Relaxed point defects in Ag2BeSnTe4 (I-42m)

Each is one defect in a periodic cell, named by the atoms that it adds and removes. Nearby atoms may have rearranged, and its site needn't be the most stable one. Unless it was free, the lattice is the bulk crystal's, which may come from another functional.

One Te vacancy (Ag12Be6Sn6Te23, charge -2), loosely relaxed in r2SCAN+rVV10:
47
Lattice="9.0791 3.0264 6.5066 3.0264 9.0791 -6.5066 -3.0264 9.0791 6.5066" pbc="T T T"
Ag 2.853 12.376 -2.92
Te 4.658 7.347 -1.561
Te 7.455 10.94 -1.554
Te 4.967 13.386 -1.636
Te 1.495 4.655 -1.458
Te 1.303 10.68 -1.54
Sn 3.031 15.096 -0.19
Be 0.075 6.01 -0.043
Sn 3.037 9.063 0.051
Be 6.053 12.079 0.088
Sn 2.743 2.796 0.476
Te 4.742 4.703 1.449
Te 4.553 16.945 1.439
Te 7.438 7.425 1.497
Te 1.408 13.39 1.455
Te 1.295 7.4 1.561
Te 10.719 10.69 1.592
Te 4.682 10.787 1.589
Te 7.307 13.478 1.618
Ag 3.138 6.126 3.133
Ag 6.038 9.046 3.227
Ag 9.001 12.08 3.235
Ag 0.049 14.997 3.18
Ag 5.969 15.346 3.168
Ag 9.156 6.163 3.27
Ag 0.071 9.18 3.281
Ag 3.002 12.145 3.344
Ag 3.366 17.954 3.617
Te -1.773 7.843 4.88
Te 4.446 13.833 4.941
Te 7.799 16.463 4.913
Te 7.773 4.432 4.984
Te 4.299 7.809 4.977
Te 7.723 10.375 4.971
Te 1.56 10.602 5.063
Be 8.622 20.791 6.202
Sn 6.05 18.142 6.408
Sn 5.948 6.049 6.502
Be 2.958 9.208 6.471
Sn 6.074 12.108 6.492
Be 3.057 15.121 6.479
Be 9.071 15.094 6.506
Te 7.859 7.59 7.969
Te 4.429 10.406 8.031
Te 7.717 13.789 8.04
Ag 6.193 8.984 9.651
Ag 3.136 12.196 9.662

One Be vacancy (Ag12Be5Sn6Te24, charge -2), loosely relaxed in r2SCAN+rVV10:
47
Lattice="9.0791 3.0264 6.5066 3.0264 9.0791 -6.5066 -3.0264 9.0791 6.5066" pbc="T T T"
Ag 6.032 9.179 -3.291
Ag 3.08 12.105 -3.323
Te 4.704 7.419 -1.585
Te 1.363 10.754 -1.578
Te 4.716 13.426 -1.552
Te 1.382 4.697 -1.529
Te 7.448 10.72 -1.523
Sn 3.033 9.077 -0.052
Sn 3.031 15.159 -0.114
Be 6.048 6.065 0.003
Be 0.003 12.109 0.012
Be 6.092 12.093 0.011
Sn 2.987 3.039 0.097
Sn 9.099 9.104 0.091
Te 1.365 1.377 1.47
Te 4.715 4.701 1.543
Te 1.387 7.431 1.519
Te 7.43 7.39 1.54
Te 4.683 10.717 1.521
Te 10.745 10.725 1.493
Te 1.416 13.492 1.498
Te 7.469 13.488 1.508
Te 4.652 16.783 1.53
Ag 6.061 9.06 3.247
Ag 9.11 12.031 3.223
Ag -0.037 15.132 3.205
Ag 6.069 15.127 3.212
Ag 6.101 3.106 3.312
Ag 9.029 6.012 3.321
Ag 3.031 6.051 3.265
Ag -0.014 8.993 3.295
Ag 3.008 12.089 3.252
Te -1.688 7.738 5.027
Te 4.34 7.772 4.978
Te 1.617 10.48 4.995
Te 7.696 10.461 4.976
Te 4.392 13.77 4.956
Te 7.686 16.495 4.986
Te 7.758 4.356 5.062
Sn 6.071 6.037 6.387
Be 2.989 9.117 6.548
Be 9.069 9.061 6.519
Sn 6.038 12.114 6.536
Te 7.663 7.698 8.016
Te 4.396 10.457 8.091
Te 7.718 13.754 8.073
Ag 6.116 9.085 9.819

One Sn vacancy (Ag12Be6Sn5Te24, charge -4), relaxed in r2SCAN+rVV10:
47
Lattice="9.0791 3.0264 6.5066 3.0264 9.0791 -6.5066 -3.0264 9.0791 6.5066" pbc="T T T"
Be 3.032 9.074 -6.456
Ag 5.838 8.823 -3.189
Ag 3.163 6.104 -3.076
Ag 2.97 12.07 -3.106
Te 7.329 10.641 -1.557
Te 4.787 13.525 -1.569
Te 1.334 4.646 -1.547
Te 1.523 10.687 -1.289
Te 4.53 7.499 -1.224
Be 5.999 6.134 0.041
Be 0.029 12.012 -0.028
Be 6.045 12.073 0.049
Sn 2.98 15.029 0.006
Be 0.094 6.139 0.071
Te 1.518 7.582 1.259
Te 4.601 10.75 1.336
Te 7.454 13.445 1.535
Te 4.636 16.769 1.501
Te 1.387 1.391 1.577
Te 4.696 4.663 1.607
Te 7.437 7.489 1.574
Te 10.744 10.742 1.602
Te 1.24 13.458 1.584
Ag 2.886 6.19 3.108
Ag 0.089 8.987 3.085
Ag 3.134 12.131 3.135
Ag 6.001 9.315 3.151
Ag 6.027 15.105 3.225
Ag 9.001 5.993 3.281
Ag 9.197 12.318 3.378
Te 4.432 7.748 4.88
Te 1.7 10.429 4.88
Te 7.811 10.428 4.912
Te 7.755 16.44 4.941
Te 7.644 4.331 5.001
Te -1.611 7.768 4.973
Te 4.279 13.858 4.98
Sn 6.028 12.086 6.376
Be 3.018 9.036 6.463
Sn 0.047 12.098 6.484
Sn 6.092 18.162 6.477
Sn 6.055 6.116 6.561
Te 4.399 10.373 8.002
Te 7.634 13.725 8.022
Te 7.822 7.734 8.057
Ag 6.117 9.074 9.78
Ag 2.982 11.95 9.775

One Sn vacancy (Ag12Be6Sn5Te24, charge -5, atomic moments summing to 0.7 μB), relaxed in r2SCAN+rVV10:
47
Lattice="9.0791 3.0264 6.5066 3.0264 9.0791 -6.5066 -3.0264 9.0791 6.5066" pbc="T T T"
Be 3.005 9.084 -6.445
Ag 3.203 6.144 -3.116
Ag 5.947 8.901 -3.114
Ag 2.93 12.051 -3.136
Te 4.756 13.452 -1.581
Te 1.376 4.7 -1.549
Te 7.355 10.75 -1.543
Te 1.5 10.648 -1.301
Te 4.533 7.552 -1.226
Be 0.044 12.043 -0.051
Be 0.071 6.098 0.024
Be 5.993 6.124 -0.015
Be 6.019 12.074 0.035
Sn 2.988 15.116 0.002
Te 1.461 7.494 1.324
Te 4.63 10.722 1.371
Te 7.413 13.424 1.534
Te 4.71 16.871 1.53
Te 1.335 1.311 1.609
Te 4.751 4.699 1.563
Te 7.404 7.39 1.556
Te 10.769 10.775 1.608
Te 1.242 13.436 1.561
Ag 2.908 6.097 3.13
Ag 0.055 8.971 3.11
Ag 6.012 9.206 3.148
Ag 3.095 12.093 3.141
Ag 6.032 15.131 3.226
Ag 9.083 6.037 3.279
Ag 9.149 12.259 3.379
Te 4.383 7.726 4.892
Te -1.716 7.827 4.941
Te 1.707 10.384 4.882
Te 7.78 10.382 4.91
Te 4.283 13.841 4.946
Te 7.706 4.372 5.001
Te 7.756 16.442 4.951
Sn 6.056 12.123 6.422
Sn 6.032 6.091 6.549
Be 3.031 9.06 6.459
Sn 0.03 12.062 6.523
Sn 6.067 18.16 6.51
Te 7.802 7.734 8.033
Te 4.372 10.385 7.999
Te 7.73 13.793 8.024
Ag 6.078 9.069 9.755
Ag 3.033 12.037 9.777

One interstitial Te atom (Ag12Be6Sn6Te25, charge -2), loosely relaxed in r2SCAN+rVV10:
49
Lattice="9.0791 3.0264 6.5066 3.0264 9.0791 -6.5066 -3.0264 9.0791 6.5066" pbc="T T T"
Be 3.07 9.093 -6.343
Ag 6.015 9.104 -3.263
Ag 2.964 12.211 -3.224
Te 7.181 11.002 -1.697
Te 1.307 4.607 -1.564
Te 4.846 7.301 -1.579
Te 1.549 10.586 -1.472
Te 4.682 13.494 -1.491
Sn 2.964 2.972 0.027
Be 0.082 6.019 0.041
Sn 3.249 8.955 -0.006
Be 0.194 11.957 0.016
Be 6.065 12.177 0.019
Sn 3.04 15.163 0.025
Te 4.572 4.761 1.394
Te 1.438 7.433 1.537
Te 4.783 10.736 1.543
Te 1.422 13.421 1.546
Te 7.501 13.415 1.513
Te 1.3 1.416 1.608
Te 10.895 10.703 1.607
Te 4.698 16.753 1.679
Te 6.958 7.177 2.007
Ag 5.921 3.157 3.076
Ag -0.071 9.061 3.161
Ag 9.201 12.085 3.22
Ag 3.026 6.044 3.294
Ag 2.951 11.877 3.256
Ag 5.966 14.893 3.251
Ag 0.051 15.007 3.334
Ag 8.954 5.878 3.395
Ag 5.949 9.265 3.522
Te 8.209 15.929 4.586
Te -1.652 7.785 5.036
Te 1.576 10.306 5.02
Te 7.846 10.468 5.002
Te 4.343 13.539 4.983
Te 7.624 4.208 5.09
Te 4.306 7.719 5.069
Sn 6.789 19.038 5.512
Te 5.893 16.516 6.437
Sn 6.106 6.1 6.54
Sn 6.121 12.055 6.523
Be 3.135 15.103 6.54
Be 2.971 9.041 6.61
Te 7.692 7.874 8.104
Te 4.373 10.478 8.052
Te 7.673 13.814 8.06
Ag 5.91 9.214 9.961

One interstitial Te atom (Ag12Be6Sn6Te25, charge -1, atomic moments summing to 0.6 μB), loosely relaxed in r2SCAN+rVV10:
49
Lattice="9.0791 3.0264 6.5066 3.0264 9.0791 -6.5066 -3.0264 9.0791 6.5066" pbc="T T T"
Be 3.089 9.138 -6.373
Ag 6.035 9.093 -3.265
Ag 2.973 12.194 -3.228
Te 1.358 4.651 -1.555
Te 4.863 7.294 -1.552
Te 7.168 10.963 -1.625
Te 1.557 10.566 -1.486
Te 4.66 13.5 -1.491
Be 0.067 6 0.049
Sn 3.226 8.927 -0.008
Be 0.215 11.924 0.022
Be 6.017 12.181 0.042
Sn 3.029 15.168 0.015
Te 4.604 4.637 1.474
Te 1.446 7.394 1.549
Te 1.401 13.442 1.531
Te 7.482 13.413 1.529
Te 1.342 1.43 1.601
Te 4.714 10.738 1.551
Te 10.896 10.759 1.589
Te 4.7 16.751 1.65
Te 6.965 7.224 1.98
Ag -0.041 9.039 3.149
Ag 5.998 3.052 3.183
Ag 9.176 12.079 3.227
Ag 5.957 14.907 3.246
Ag 3.046 5.996 3.282
Ag 9.025 5.999 3.34
Ag 2.917 11.929 3.255
Ag 0.072 15.068 3.31
Ag 5.907 9.301 3.521
Te 8.162 15.933 4.65
Te 7.686 4.322 5.049
Te 4.324 7.688 5.049
Te -1.652 7.785 5.017
Te 1.587 10.31 5.002
Te 7.837 10.456 5.006
Te 4.333 13.558 4.99
Sn 6.811 19.1 5.528
Te 5.796 16.601 6.373
Sn 6.075 6.074 6.546
Sn -0.043 12.041 6.506
Sn 6.117 12.062 6.508
Be 2.985 9.036 6.594
Be 3.062 15.03 6.589
Te 4.408 10.446 8.038
Te 7.665 7.813 8.088
Te 7.686 13.798 8.052
Ag 5.914 9.175 9.968

One interstitial Be atom (Ag12Be7Sn6Te24, charge +2), loosely relaxed in r2SCAN+rVV10:
49
Lattice="9.0791 3.0264 6.5066 3.0264 9.0791 -6.5066 -3.0264 9.0791 6.5066" pbc="T T T"
Ag 5.911 9.03 -3.28
Ag 3.169 12.226 -3.236
Te 4.617 7.357 -1.569
Te 1.481 10.834 -1.553
Te 7.276 10.767 -1.622
Te 1.329 4.641 -1.503
Te 4.768 13.573 -1.506
Be 0.03 0.06 0.023
Be 0.027 6.045 0.045
Be 5.984 6.072 -0.004
Sn 3.047 9.088 0.002
Sn 9.105 9.398 -0.038
Be 0.088 12.054 0.022
Be 6.078 12.153 0.027
Sn 2.967 15.085 -0.02
Te 7.601 7.424 1.373
Te 1.397 1.453 1.503
Te 1.289 7.558 1.547
Te 4.85 10.613 1.522
Te 4.574 16.752 1.529
Te 4.65 4.797 1.568
Te 10.864 10.783 1.615
Te 1.397 13.383 1.584
Te 7.483 13.482 1.558
Ag 3.13 11.942 3.147
Ag 5.921 3.049 3.232
Ag 2.971 6.212 3.215
Ag 6.042 15.146 3.184
Ag 6.173 9.034 3.335
Ag 9.215 12.212 3.255
Ag -0.039 14.977 3.257
Ag 9.027 5.98 3.356
Ag -0.037 9.105 3.396
Te 7.889 10.429 4.895
Te 7.625 4.318 4.979
Te -1.75 7.674 4.972
Te 4.419 7.746 4.979
Te 1.706 10.495 4.971
Te 4.468 13.713 5.054
Te 7.641 16.508 5.075
Be 6.074 15.094 6.425
Sn 6.063 6.08 6.505
Be 2.952 9.004 6.519
Sn 6.016 11.757 6.463
Sn 0.057 12.16 6.507
Te 7.551 13.682 7.897
Te 7.723 7.71 8.056
Te 4.229 10.38 8.095
Ag 6.042 9.11 9.669

One interstitial Be atom (Ag12Be7Sn6Te24, charge +1, atomic moments summing to 0.6 μB), relaxed in r2SCAN+rVV10:
49
Lattice="9.0791 3.0264 6.5066 3.0264 9.0791 -6.5066 -3.0264 9.0791 6.5066" pbc="T T T"
Ag 5.968 9.052 -3.27
Ag 3.143 12.186 -3.246
Te 4.644 7.394 -1.565
Te 7.268 10.829 -1.612
Te 1.358 4.67 -1.503
Te 1.437 10.832 -1.545
Te 4.74 13.543 -1.507
Sn 9.102 9.397 -0.051
Be 0.032 0.059 0.013
Be 5.974 6.079 -0.007
Sn 3.028 9.094 -0.004
Be 0.094 12.074 0.048
Be 6.055 12.157 0.039
Sn 2.968 15.108 0.001
Be 0.043 6.026 0.052
Te 7.595 7.411 1.371
Te 1.403 1.427 1.5
Te 4.818 10.627 1.533
Te 4.604 16.775 1.525
Te 4.665 4.783 1.559
Te 1.301 7.534 1.554
Te 10.862 10.809 1.595
Te 1.383 13.411 1.59
Te 7.471 13.484 1.558
Ag 5.96 3.053 3.231
Ag 2.977 6.172 3.229
Ag 3.113 11.985 3.158
Ag 6.034 15.146 3.187
Ag 6.157 9.018 3.305
Ag 9.186 12.19 3.259
Ag -0.023 15.039 3.262
Ag 9.066 5.998 3.351
Ag -0.045 9.103 3.372
Te 7.933 10.339 4.862
Te 7.649 4.343 4.973
Te -1.76 7.681 4.955
Te 4.404 7.741 4.971
Te 1.71 10.476 4.953
Te 4.437 13.756 5.05
Te 7.648 16.483 5.08
Be 6.071 15.076 6.427
Sn 6.056 6.08 6.506
Be 2.949 9.006 6.509
Sn 6.027 11.732 6.471
Sn 0.062 12.142 6.501
Te 7.593 13.721 7.908
Te 7.719 7.706 8.061
Te 4.187 10.317 8.122
Ag 6.023 9.084 9.689

One interstitial Sn atom (Ag12Be6Sn7Te24, charge +2), relaxed in r2SCAN+rVV10:
49
Lattice="9.0791 3.0264 6.5066 3.0264 9.0791 -6.5066 -3.0264 9.0791 6.5066" pbc="T T T"
Ag 3.03 12.164 -3.267
Te 7.255 10.947 -1.678
Te 1.363 10.75 -1.613
Te 1.412 4.719 -1.514
Te 4.792 7.55 -1.523
Te 4.633 13.542 -1.546
Sn 8.911 9.28 -0.211
Be 6.046 6.061 -0.008
Sn 3.003 9.112 -0.013
Be 0.075 12.001 0.005
Be 5.983 12.202 0.016
Sn 3.04 15.237 -0.037
Te 1.327 1.428 1.508
Te 4.643 4.755 1.501
Te 1.382 7.406 1.489
Te 7.447 7.465 1.512
Te 4.701 10.716 1.515
Te 10.741 10.729 1.516
Te 1.613 13.356 1.546
Te 7.466 13.46 1.524
Te 4.711 16.778 1.57
Ag 3.036 18.232 3.138
Ag 6.036 9.05 3.231
Ag 9.084 12.058 3.246
Ag 6.078 15.063 3.215
Ag 3.003 6.074 3.266
Ag 0.274 15.141 3.345
Ag 0.077 8.888 3.366
Ag 3.177 11.964 3.401
Te 7.673 10.444 4.929
Te 7.6 4.322 5.001
Te -1.763 7.699 4.972
Te 4.372 7.728 4.954
Te 1.661 10.385 4.986
Te 4.399 13.8 4.982
Te 7.644 16.488 4.985
Be 9.075 3.066 6.511
Sn 6.019 6.095 6.5
Be 3.035 9.052 6.544
Be 9.008 9.131 6.509
Sn 5.979 12.047 6.472
Sn 0.054 12.076 6.521
Te 7.701 7.718 8.012
Te 4.386 10.413 8.066
Te 7.773 13.549 8.067
Sn 7.618 16.603 8.285
Ag 2.996 12.147 9.629
Ag 6.03 9.007 9.761
Ag 6.06 14.957 9.933

Te in place of one Ag atom (Ag11Be6Sn6Te25, charge +1), loosely relaxed in r2SCAN+rVV10:
48
Lattice="9.0791 3.0264 6.5066 3.0264 9.0791 -6.5066 -3.0264 9.0791 6.5066" pbc="T T T"
Te 2.545 11.591 -3.95
Ag 3.078 6.347 -3.31
Ag 6.141 9.232 -3.121
Te 1.475 4.838 -1.606
Te 4.748 7.535 -1.484
Te 7.505 10.924 -1.495
Te 4.455 13.249 -1.41
Te 1.226 10.615 -1.286
Be 0.132 6.154 -0.053
Sn 9.096 9.154 0.002
Be 6.095 6.127 0.055
Be 6.055 12.159 0.091
Sn 3.086 15.143 0.069
Sn 3.099 9.106 0.151
Be -0.007 12.189 0.159
Te 1.64 1.26 1.244
Te 10.699 10.896 1.487
Te 4.735 4.733 1.581
Te 1.462 7.347 1.597
Te 7.467 7.501 1.556
Te 7.413 13.538 1.605
Te 1.352 13.594 1.625
Te 4.673 16.888 1.588
Te 4.751 10.758 1.654
Ag 9.188 6.199 3.237
Ag 0.014 8.961 3.25
Ag 2.988 12.128 3.237
Ag 5.942 8.939 3.334
Ag 8.968 12.071 3.331
Ag 5.957 15.148 3.273
Ag 2.835 5.694 3.368
Te 7.833 4.465 4.882
Te -1.65 7.581 4.919
Te 4.214 7.563 4.908
Te 1.685 10.396 4.904
Te 7.63 10.37 4.995
Te 4.339 13.77 5.006
Te 7.66 16.434 5.043
Sn 5.974 5.962 6.372
Sn 0.182 12.266 6.355
Be 3.042 9.064 6.502
Sn 6.075 12.172 6.525
Te 7.591 7.821 7.802
Te 4.473 10.399 8.003
Te 7.743 13.747 8.136
Ag 3.172 12.125 9.689
Ag 5.984 8.939 9.8
Be 6.081 12.049 12.87

Te in place of one Be atom (Ag12Be5Sn6Te25, charge +2), relaxed in r2SCAN+rVV10:
48
Lattice="9.0791 3.0264 6.5066 3.0264 9.0791 -6.5066 -3.0264 9.0791 6.5066" pbc="T T T"
Ag 3.004 6.048 -3.175
Ag 3.058 12.151 -3.157
Te 1.338 4.619 -1.539
Te 4.702 7.393 -1.54
Te 1.381 10.804 -1.494
Te 4.798 13.435 -1.524
Te 7.52 10.769 -1.431
Be 0.007 6.011 0.008
Sn 3.053 9.086 -0.023
Be 0.005 12.152 0.027
Sn 3.125 15.06 0.002
Te 0.095 18.014 -0.016
Sn 9.047 8.998 0.056
Be 6.076 12.065 0.071
Te 4.642 4.72 1.52
Te 1.422 7.385 1.476
Te 7.319 7.424 1.533
Te 7.418 13.514 1.547
Te 1.332 13.578 1.528
Te 4.686 16.791 1.517
Te 4.617 10.781 1.552
Te 1.669 1.499 1.855
Te 10.367 10.634 1.913
Ag 0.191 9.243 3.023
Ag 9.062 6.134 3.154
Ag 5.983 9.126 3.214
Ag 2.953 12.182 3.247
Ag 3.024 6.084 3.273
Ag 6.053 15.175 3.265
Ag 8.85 12.294 3.509
Ag 3.244 18.077 3.457
Te -1.301 7.485 4.538
Te 7.461 4.514 4.642
Te 4.36 7.761 4.939
Te 4.396 13.774 4.949
Te 7.67 10.368 4.992
Te 1.66 10.46 4.966
Te 7.719 16.527 4.987
Sn 5.984 6.089 6.484
Be 3.01 9.076 6.496
Sn 0.043 12.135 6.476
Sn 6.05 12.109 6.48
Be 3.034 15.083 6.507
Te 7.748 7.597 8.008
Te 4.417 10.412 8.001
Te 7.675 13.81 8.002
Ag 6.006 8.942 9.644
Ag 2.888 11.979 9.564

Ag in place of one Te atom (Ag13Be6Sn6Te23, charge +1), loosely relaxed in r2SCAN+rVV10:
48
Lattice="9.0791 3.0264 6.5066 3.0264 9.0791 -6.5066 -3.0264 9.0791 6.5066" pbc="T T T"
Ag 4.105 10.22 -5.024
Ag 6.05 9.148 -3.129
Ag 3.029 12.12 -3.092
Te 4.623 7.437 -1.565
Te 1.489 4.68 -1.485
Te 1.337 10.691 -1.535
Te 7.475 10.842 -1.512
Te 4.763 13.52 -1.531
Be 0.069 6.02 -0.017
Sn 2.998 9.072 0.044
Sn 9.091 9.114 0.033
Sn 2.989 15.133 -0.041
Be 6.036 12.115 0.066
Sn 2.864 2.873 0.235
Te 4.707 4.663 1.481
Te 7.432 7.407 1.516
Te 1.394 13.461 1.499
Te 4.503 16.942 1.497
Te 1.356 7.417 1.575
Te 4.679 10.7 1.556
Te 10.805 10.856 1.592
Te 7.36 13.545 1.597
Ag 3.11 6.052 3.191
Ag 0.021 15.102 3.181
Ag 5.946 15.314 3.188
Ag 9.145 6.145 3.285
Ag 6.047 9.013 3.257
Ag 0.109 9.183 3.295
Ag 3.059 12.139 3.253
Ag 8.989 12.106 3.261
Te 7.725 4.426 4.931
Te -1.653 7.727 4.874
Te 4.439 13.792 4.936
Te 4.355 7.725 4.999
Te 7.715 10.381 4.968
Te 1.659 10.571 5.043
Te 7.694 16.535 4.966
Be 8.895 20.997 6.281
Be 3.031 15.132 6.444
Sn 6.011 6.038 6.501
Be 3.018 9.151 6.509
Sn 6.099 12.117 6.488
Be 9.059 15.135 6.505
Te 7.866 7.527 7.999
Te 4.503 10.409 8.05
Te 7.722 13.772 8.058
Ag 6.167 8.92 9.679
Ag 3.077 12.101 9.671

Ag in place of one Te atom (Ag13Be6Sn6Te23, charge -1), loosely relaxed in r2SCAN+rVV10:
48
Lattice="9.0791 3.0264 6.5066 3.0264 9.0791 -6.5066 -3.0264 9.0791 6.5066" pbc="T T T"
Te 2.485 8.767 -4.453
Ag 2.963 6.296 -3.336
Ag 5.845 9.144 -3.082
Ag 3.015 11.777 -3.107
Te 1.445 4.72 -1.65
Te 7.371 10.736 -1.495
Te 4.65 13.372 -1.54
Te 4.658 7.353 -1.372
Te 1.193 10.713 -1.341
Be 0.042 5.931 -0.045
Be 6.018 12.061 0.024
Sn 2.922 15.082 -0.044
Be 6.069 5.988 0.109
Sn 2.966 9.039 0.079
Sn 9.197 9.347 0.396
Ag 1.401 1.382 1.336
Te 4.724 4.549 1.498
Te 7.392 7.404 1.539
Te 4.381 16.94 1.496
Te 1.34 7.304 1.572
Te 4.64 10.718 1.588
Te 7.32 13.493 1.598
Te 1.218 13.576 1.568
Ag 3.04 5.893 3.222
Ag 9.075 6.09 3.248
Ag 3.037 12.286 3.158
Ag 5.96 15.401 3.168
Ag 5.952 8.974 3.277
Ag 0.094 9.099 3.259
Ag 9.002 12.105 3.269
Te 7.65 4.316 4.843
Te -1.704 7.666 4.841
Te 7.692 10.326 4.937
Te 1.766 10.512 4.888
Te 4.299 7.598 5.007
Te 4.432 13.823 4.954
Te 7.583 16.566 5.083
Sn 6.015 5.924 6.479
Be 2.962 9.068 6.491
Sn -0.035 12.028 6.491
Sn 6.033 12.052 6.456
Be 8.899 15.177 6.586
Te 7.887 7.392 7.996
Te 4.516 10.243 8.023
Te 7.642 13.674 8.099
Ag 6.167 8.701 9.723
Ag 3.018 11.843 9.655
Be 5.861 11.916 12.76

Ag in place of one Te atom (Ag13Be6Sn6Te23, charge -3), loosely relaxed in r2SCAN+rVV10:
48
Lattice="9.0791 3.0264 6.5066 3.0264 9.0791 -6.5066 -3.0264 9.0791 6.5066" pbc="T T T"
Te 2.487 8.789 -4.446
Ag 3.001 6.304 -3.363
Ag 2.944 11.833 -3.173
Ag 5.97 8.969 -3.104
Te 1.462 4.721 -1.682
Te 7.391 10.745 -1.629
Te 4.69 13.341 -1.603
Te 4.63 7.376 -1.342
Te 1.261 10.725 -1.308
Be 0.075 5.953 -0.09
Be 6.041 12.025 -0.077
Sn 2.987 15.084 -0.138
Be 6.084 6.063 0.067
Sn 9.248 9.38 0.261
Sn 2.98 9.057 0.369
Ag 1.441 1.351 1.399
Te 4.474 16.92 1.421
Te 4.739 4.617 1.488
Te 7.435 7.463 1.493
Te 1.252 13.611 1.506
Te 1.198 7.17 1.627
Te 4.799 10.895 1.627
Te 7.187 13.279 1.61
Ag 5.936 15.269 3.124
Ag 3.074 5.936 3.215
Ag 9.038 6.089 3.239
Ag 5.954 8.974 3.239
Ag 0.036 9.093 3.222
Ag 2.993 12.274 3.169
Ag 9 12.179 3.324
Te 7.686 4.348 4.89
Te -1.738 7.712 4.865
Te 7.743 10.301 4.904
Te 1.715 10.511 4.859
Te 4.33 7.619 4.993
Te 4.387 13.829 4.974
Te 7.578 16.538 4.976
Be 3.011 9.094 6.399
Sn 6.103 12.081 6.4
Sn -0.032 12.057 6.516
Be 8.953 15.208 6.513
Sn 6.023 5.949 6.721
Te 4.511 10.331 7.949
Te 8.005 7.618 8.044
Te 7.665 13.75 8.047
Ag 3.091 11.977 9.623
Ag 6.125 8.822 9.683
Be 5.895 11.99 12.777

Ag in place of one Sn atom (Ag13Be6Sn5Te24, charge -3), loosely relaxed in r2SCAN+rVV10:
48
Lattice="9.0791 3.0264 6.5066 3.0264 9.0791 -6.5066 -3.0264 9.0791 6.5066" pbc="T T T"
Be 3.02 9.074 -6.462
Ag 3.026 6.028 -3.168
Ag 5.956 8.969 -3.207
Ag 3.088 12.136 -3.169
Te 1.309 4.628 -1.528
Te 4.668 7.342 -1.463
Te 7.351 10.705 -1.523
Te 1.435 10.808 -1.47
Te 4.789 13.546 -1.539
Be 6.048 6.083 0.015
Ag 3.065 9.091 0.017
Sn 2.984 15.045 -0.018
Be 0.023 6.067 0.07
Be 6.075 12.126 0.058
Te 1.391 1.385 1.543
Te 1.357 7.43 1.459
Te 7.426 7.473 1.537
Te 4.7 10.814 1.463
Te 1.268 13.447 1.543
Te 7.474 13.502 1.524
Te 4.628 16.761 1.487
Te 4.705 4.662 1.565
Te 10.731 10.741 1.578
Ag 8.997 6.006 3.25
Ag 3.008 6.159 3.165
Ag 0.004 9.044 3.177
Ag 6.093 9.268 3.191
Ag 3.06 12.117 3.183
Ag 6.006 15.116 3.227
Ag 9.157 12.253 3.317
Te 4.451 7.776 4.89
Te 1.682 10.417 4.919
Te 7.659 4.326 4.975
Te -1.658 7.735 4.991
Te 7.817 10.453 4.956
Te 4.332 13.791 4.983
Te 7.712 16.451 4.953
Sn 6.045 12.065 6.419
Sn 6.058 6.095 6.499
Be 3.021 9.029 6.476
Sn 0.031 12.106 6.483
Be 9.079 15.069 6.477
Sn 6.074 18.176 6.48
Te 7.752 7.678 8.037
Te 4.4 10.366 8.013
Te 7.646 13.736 8.013
Ag 2.983 11.973 9.747
Ag 6.096 9.042 9.783

Ag in place of one Sn atom (Ag13Be6Sn5Te24, charge -1), relaxed in r2SCAN+rVV10:
48
Lattice="9.0791 3.0264 6.5066 3.0264 9.0791 -6.5066 -3.0264 9.0791 6.5066" pbc="T T T"
Be 3.01 9.076 -6.467
Ag 2.95 12.068 -3.224
Te 1.449 4.701 -1.572
Te 7.403 10.691 -1.567
Te 4.665 13.433 -1.566
Te 1.37 10.725 -1.476
Te 4.679 7.429 -1.383
Be 0.062 6.074 -0.008
Be 6.048 6.066 0.028
Ag 3.024 9.125 0.035
Be 6.04 12.049 0.003
Sn 3.012 15.115 -0.01
Te 1.362 7.422 1.487
Te 4.696 10.778 1.51
Te 1.353 13.465 1.509
Te 7.41 13.456 1.499
Te 4.688 16.781 1.499
Te 1.387 1.373 1.558
Te 4.673 4.673 1.578
Te 7.42 7.459 1.574
Te 10.716 10.747 1.575
Ag 2.897 6.062 3.228
Ag 0.005 9.012 3.21
Ag 6.018 9.188 3.241
Ag 3.065 12.113 3.221
Ag 6.037 15.114 3.235
Ag 9.094 6.077 3.266
Ag 9.071 12.193 3.298
Ag 0.141 15.226 3.275
Ag 2.957 18.042 3.295
Te 4.405 7.679 4.893
Te 1.673 10.425 4.913
Te 7.744 10.441 4.945
Te 7.713 16.48 4.945
Te 7.714 4.385 4.962
Te -1.678 7.729 4.975
Te 4.355 13.794 4.975
Sn 6.051 6.059 6.514
Be 3.051 9.065 6.471
Sn 0.039 12.086 6.502
Sn 6.065 12.13 6.454
Be 9.077 15.097 6.474
Sn 6.066 18.145 6.504
Te 7.752 7.714 8.008
Te 4.435 10.432 7.999
Te 7.702 13.751 8.038
Ag 6.075 9.06 9.755
Ag 3.029 12.062 9.752

Ag in place of one Sn atom (Ag13Be6Sn5Te24, charge -2, atomic moments summing to 0.7 μB), relaxed in r2SCAN+rVV10:
48
Lattice="9.0791 3.0264 6.5066 3.0264 9.0791 -6.5066 -3.0264 9.0791 6.5066" pbc="T T T"
Be 3.02 9.073 -6.465
Ag 3.064 6.073 -3.191
Ag 5.967 8.955 -3.213
Ag 3.01 12.097 -3.199
Te 7.373 10.691 -1.55
Te 4.715 13.488 -1.558
Te 1.364 4.641 -1.541
Te 1.396 10.76 -1.471
Te 4.668 7.379 -1.431
Be 0.047 6.064 0.036
Be 6.044 6.075 0.02
Ag 3.053 9.112 0.022
Be 6.051 12.091 0.026
Sn 3.003 15.096 -0.016
Te 1.372 7.422 1.469
Te 4.691 10.807 1.491
Te 1.328 13.473 1.518
Te 7.44 13.477 1.512
Te 4.664 16.777 1.492
Te 1.394 1.38 1.551
Te 4.695 4.661 1.567
Te 7.417 7.477 1.556
Te 10.727 10.738 1.571
Ag 2.968 6.108 3.198
Ag 0.012 9.025 3.183
Ag 6.055 9.245 3.218
Ag 3.055 12.124 3.212
Ag 6.023 15.115 3.229
Ag 9.021 6.029 3.254
Ag 9.119 12.21 3.3
Te 4.435 7.728 4.894
Te 1.677 10.421 4.915
Te 7.68 4.347 4.973
Te -1.661 7.735 4.978
Te 7.782 10.447 4.958
Te 4.349 13.796 4.986
Te 7.707 16.471 4.953
Sn 6.06 12.11 6.438
Sn 6.058 6.076 6.508
Be 3.042 9.053 6.473
Sn 0.041 12.092 6.49
Be 9.08 15.092 6.479
Sn 6.065 18.16 6.489
Te 7.748 7.702 8.029
Te 4.433 10.407 8.002
Te 7.682 13.754 8.034
Ag 3.004 12.002 9.748
Ag 6.082 9.054 9.778
